Relaxed point defects in Zr3P4Cu2 (R-3m)

Each is one defect in a periodic cell, named by the atoms that it adds and removes. Nearby atoms may have rearranged, and its site needn't be the most stable one. Unless it was free, the lattice is the bulk crystal's, which may come from another functional.

One interstitial He atom (Cu6HeP12Zr9), relaxed in r2SCAN with the lattice free:
28
Lattice="0 2.1966 -12.3004 0 -8.7488 12.3071 -5.6848 -20.7736 24.6176" pbc="T T T"
P -0.015 0.011 -4.634
Zr -1.896 -5.453 -3.033
Zr -0.001 -2.177 -3.047
Zr 0 -0.004 -0.041
Zr -1.896 -7.659 2.964
Zr -0.001 -4.383 2.972
P -1.896 -9.823 4.562
P -0.015 -6.571 4.559
He -1.896 -7.654 6.116
Cu -3.843 -13.083 6.996
Cu -1.896 -9.897 6.995
P -1.896 -12.038 7.677
P -3.793 -13.118 10.753
P -1.896 -9.845 10.751
Zr -3.791 -15.305 12.273
Zr -1.896 -12.029 12.269
P -3.793 -17.492 13.793
P -1.896 -14.212 13.788
P -3.777 -15.32 16.866
Cu -3.843 -17.527 17.549
Cu -1.896 -14.16 17.544
Cu -5.633 -20.803 17.553
P -3.777 -17.486 19.98
Zr -3.79 -19.675 21.567
P -5.683 -25.143 23.063
P -5.683 -22.964 26.096
Zr -3.79 -21.88 27.586
Cu -5.633 -27.305 31.607
